Relaxed surfaces of TlNaGa2Te3 (C2/m)

Miller indices refer to the conventional cell with roughly a = 7.5 Å, b = 12.9 Å, c = 9.1 Å, beta = 105.8°. A slab's termination, or an adsorbate's site, needn't be the most stable one. Unless it was free, the lattice is the bulk crystal's, which may come from another functional.

A (10-1) slab (16 Ga, 8 Na, 24 Te and 8 Tl atoms), relaxed in r2SCAN+rVV10:
56
Lattice="10.0939 0 0 0 13.1173 0 0 0 25.8587" pbc="T T F"
Te 2.484 0 7.549
Tl 9.767 6.559 7.85
Te 7.373 4.163 7.959
Tl 5.182 6.559 7.958
Te 7.373 8.954 7.959
Te 7.466 0 8.087
Ga 1.01 2.073 8.125
Na 5.001 2.162 8.114
Te 2.522 4.193 8.057
Te 2.522 8.925 8.057
Ga 1.01 11.044 8.125
Na 5.001 10.955 8.114
Ga 8.779 2.186 8.826
Ga 8.779 10.931 8.826
Ga 2.786 4.384 10.707
Ga 2.786 8.733 10.707
Na 6.832 4.398 11.083
Na 6.832 8.719 11.083
Te 4.297 6.559 11.174
Te 9.359 6.559 11.157
Te 4.34 2.278 11.297
Te 4.34 10.839 11.297
Tl 1.711 0 11.359
Tl 6.781 0 11.377
Te 9.221 2.288 11.482
Te 9.221 10.829 11.482
Ga 0.683 4.41 11.905
Ga 0.683 8.707 11.905
Ga 4.601 2.148 13.954
Ga 4.601 10.969 13.954
Te 6.158 4.271 14.376
Te 6.158 8.846 14.376
Tl 3.574 6.559 14.5
Tl 8.598 6.559 14.481
Te 0.945 4.28 14.562
Te 0.945 8.837 14.562
Te 0.988 0 14.685
Te 6.02 0 14.702
Na 8.546 2.16 14.775
Na 8.546 10.957 14.775
Ga 2.499 2.174 15.152
Ga 2.499 10.943 15.152
Ga 6.6 4.373 17.033
Ga 6.6 8.745 17.033
Na 0.283 4.396 17.745
Ga 4.274 4.485 17.734
Ga 4.274 8.632 17.734
Na 0.283 8.721 17.745
Te 2.763 2.366 17.802
Te 7.912 6.559 17.772
Te 2.763 10.751 17.802
Tl 0.103 0 17.901
Te 8.006 2.395 17.9
Te 8.006 10.722 17.9
Tl 5.612 0 18.009
Te 2.801 6.559 18.309

A (001) slab (16 Ga, 8 Na, 24 Te and 8 Tl atoms), relaxed in r2SCAN+rVV10:
56
Lattice="7.453 0 0 0 13.1173 0 0 0 32.6098" pbc="T T F"
Tl 1.764 12.893 7.653
Na 4.677 1.874 7.916
Na 7.449 6.538 8.362
Te 6.519 13.01 9.29
Te 6.084 4.077 9.425
Te 6.038 8.943 9.388
Te 2.763 6.493 9.483
Te 2.403 2.24 9.829
Te 2.397 10.754 9.833
Ga 7.332 2.069 10.615
Ga 3.752 4.386 10.691
Ga 3.772 8.621 10.668
Ga 7.354 10.796 10.651
Tl 7.437 6.561 11.882
Tl 3.911 13.017 11.878
Ga 7.329 2.074 13.04
Ga 3.735 4.329 13.114
Ga 3.706 8.678 13.096
Ga 7.285 10.927 13.066
Te 1.218 13.051 13.947
Te 1.222 4.164 14.059
Te 1.205 8.839 14.086
Te 4.891 6.509 14.181
Te 4.984 2.289 14.297
Te 4.948 10.7 14.334
Na 2.306 2.036 16.238
Na 6.215 4.403 16.338
Tl 2.304 6.5 16.263
Na 2.283 10.961 16.272
Tl 6.194 13.059 16.347
Na 6.192 8.595 16.372
Te 3.55 4.141 18.275
Te 3.514 8.848 18.312
Te 3.607 13.068 18.429
Te 7.293 2.28 18.524
Te 7.276 10.723 18.551
Te 7.28 6.493 18.663
Ga 4.792 2.119 19.514
Ga 1.213 4.368 19.544
Ga 4.763 10.888 19.496
Ga 1.169 8.632 19.57
Tl 1.061 0.002 20.728
Tl 4.587 6.458 20.731
Ga 4.726 2.063 21.942
Ga 4.746 10.944 21.919
Ga 1.144 4.238 21.959
Ga 1.166 8.628 21.995
Te 6.101 4.195 22.777
Te 6.095 8.798 22.781
Te 5.735 13.052 23.127
Te 2.46 2.385 23.222
Te 2.414 10.636 23.185
Te 1.979 6.451 23.32
Na 1.049 13.097 24.247
Na 3.821 8.433 24.694
Tl 6.734 6.334 24.957

A (131) slab (16 Ga, 8 Na, 24 Te and 8 Tl atoms), relaxed in r2SCAN+rVV10:
56
Lattice="11.1008 0 0 -4.9275 11.9882 0 0 0 25.8527" pbc="T T F"
Te -1.611 9.703 7.725
Te 6.622 3.601 7.776
Tl 6.272 10.676 7.775
Ga 0.604 8.344 8.037
Ga 3.853 0.249 8.058
Na 9.604 2.657 8.077
Tl 3.471 4.833 8.094
Te -0.168 5.845 8.053
Te 4.901 7.818 8.134
Te 1.746 1.791 8.156
Na 7.814 6.591 8.231
Te 3.15 11.729 8.196
Ga 5.97 1.268 8.665
Ga 2.785 9.159 8.746
Ga -0.389 5.608 10.715
Ga 1.275 1.624 10.78
Tl 6.917 4.062 11.033
Te -0.954 3.035 11.18
Na 5.296 7.989 11.23
Te -4.451 11.092 11.193
Na 8.543 0.057 11.342
Te 5.432 1.076 11.33
Te -2.577 7.036 11.313
Tl -1.113 10.058 11.33
Te 2.183 8.994 11.36
Te 3.748 5.011 11.471
Ga 1.542 6.456 11.904
Ga 3.21 2.442 12
Ga 8.156 6.867 13.949
Ga 6.487 10.881 13.852
Te 5.949 8.312 14.382
Te 9.193 0.259 14.523
Na 6.082 1.279 14.51
Tl -0.29 3.266 14.523
Te 7.515 4.33 14.493
Te 1.174 6.288 14.54
Na 4.401 5.334 14.623
Te 3.048 2.232 14.66
Te -0.45 10.289 14.673
Tl 2.78 9.262 14.82
Ga -1.014 7.716 15.138
Ga -2.678 11.7 15.073
Ga 6.913 4.165 17.107
Ga 8.655 0.067 17.188
Na 1.884 6.733 17.621
Te 6.547 1.595 17.656
Te 4.797 5.505 17.719
Te -3.149 11.533 17.696
Ga -0.329 1.086 17.794
Ga -2.007 4.979 17.816
Te -1.235 7.479 17.799
Tl 6.227 8.49 17.759
Na 0.094 10.667 17.775
Tl 3.425 2.648 18.077
Te 0.207 3.621 18.128
Te 3.076 9.723 18.077
